Relaxed structures from a DFT study of the gas-phase protolysis Ru(EtCp)2 + HCOOH → Ru(EtCp)(HCOO) + EtCpH; EtCpH: 1-ethylcyclopentadiene

They can include metastable forms and fragments. Learned potentials proposed many of the starting structures.

A free molecule (8 C, 10 H, 2 O and 1 Ru atoms, singlet), relaxed in ωB97X-D3(BJ):
21
pbc="F F F"
Ru 0.148 1.207 0.321
C -0.355 -1.741 -1.761
H 0.685 -2.028 -1.984
H -1.012 -2.422 -2.323
H -0.511 -0.717 -2.135
C -0.648 -1.82 -0.263
H -1.715 -1.617 -0.076
H -0.459 -2.844 0.108
C 0.161 -0.86 0.563
C -0.28 -0.22 1.783
H -1.265 -0.34 2.234
C 0.766 0.623 2.261
H 0.734 1.258 3.145
C 1.857 0.516 1.332
H 2.794 1.071 1.388
C 1.504 -0.417 0.309
H 2.123 -0.694 -0.542
O -0.341 1.973 -1.647
C -1.15 2.785 -1.11
H -1.693 3.518 -1.742
O -1.344 2.769 0.139

The reactants' complex (15 C, 20 H, 2 O and 1 Ru atoms, singlet), relaxed in ωB97X-D3(BJ):
38
pbc="F F F"
Ru -0.256 -0.205 0.304
C 2.755 1.169 2.104
H 3.562 1.088 2.849
H 2.939 2.078 1.511
H 2.826 0.315 1.415
C 1.388 1.206 2.784
H 1.259 0.319 3.425
H 1.331 2.081 3.457
C 0.229 1.269 1.824
C -1.087 0.748 2.053
H -1.405 0.207 2.944
C -1.907 1.057 0.921
H -2.959 0.799 0.8
C -1.101 1.774 -0.018
H -1.432 2.17 -0.978
C 0.214 1.908 0.542
H 1.061 2.417 0.084
C -3.051 -1.358 -1.959
H -2.535 -1.361 -2.932
H -3.002 -0.333 -1.56
H -4.106 -1.612 -2.144
C -2.412 -2.345 -0.985
H -2.451 -3.364 -1.412
H -2.995 -2.382 -0.05
C -0.982 -2.026 -0.638
C -0.005 -1.414 -1.49
H -0.174 -1.078 -2.512
C 1.241 -1.349 -0.781
H 2.179 -0.939 -1.157
C 1.041 -1.927 0.511
H 1.795 -2.034 1.29
C -0.327 -2.342 0.597
H -0.797 -2.82 1.456
O 2.958 1.687 -1.703
C 2.18 1.833 -2.609
H 2.433 2.324 -3.572
O 0.905 1.44 -2.615
H 0.69 1.002 -1.756

The reactants' complex (15 C, 20 H, 2 O and 1 Ru atoms, singlet), relaxed in ωB97X-D3(BJ):
38
pbc="F F F"
Ru 0.389 0.804 -0.395
C -0.187 -2.196 1.921
H -0.43 -3.265 2.022
H -0.152 -1.768 2.935
H -1.01 -1.701 1.381
C 1.137 -2.001 1.186
H 1.121 -2.546 0.229
H 1.956 -2.447 1.777
C 1.472 -0.559 0.912
C 2.344 -0.069 -0.116
H 2.846 -0.681 -0.864
C 2.446 1.355 0.011
H 3.034 2.014 -0.626
C 1.637 1.757 1.117
H 1.488 2.77 1.488
C 1.043 0.579 1.674
H 0.416 0.546 2.563
C 0.095 -2.383 -2.581
H -0.006 -3.479 -2.613
H 1.03 -2.137 -2.056
H 0.192 -2.03 -3.62
C -1.105 -1.744 -1.885
H -1.256 -2.203 -0.896
H -2.021 -1.957 -2.464
C -0.986 -0.252 -1.711
C -1.736 0.549 -0.789
H -2.476 0.175 -0.082
C -1.383 1.926 -0.99
H -1.801 2.782 -0.461
C -0.411 1.98 -2.034
H 0.061 2.881 -2.424
C -0.167 0.642 -2.477
H 0.529 0.352 -3.263
O -0.652 3.355 2.919
C -1.689 2.745 2.928
H -2.537 2.972 3.607
O -1.993 1.71 2.142
H -1.238 1.523 1.535
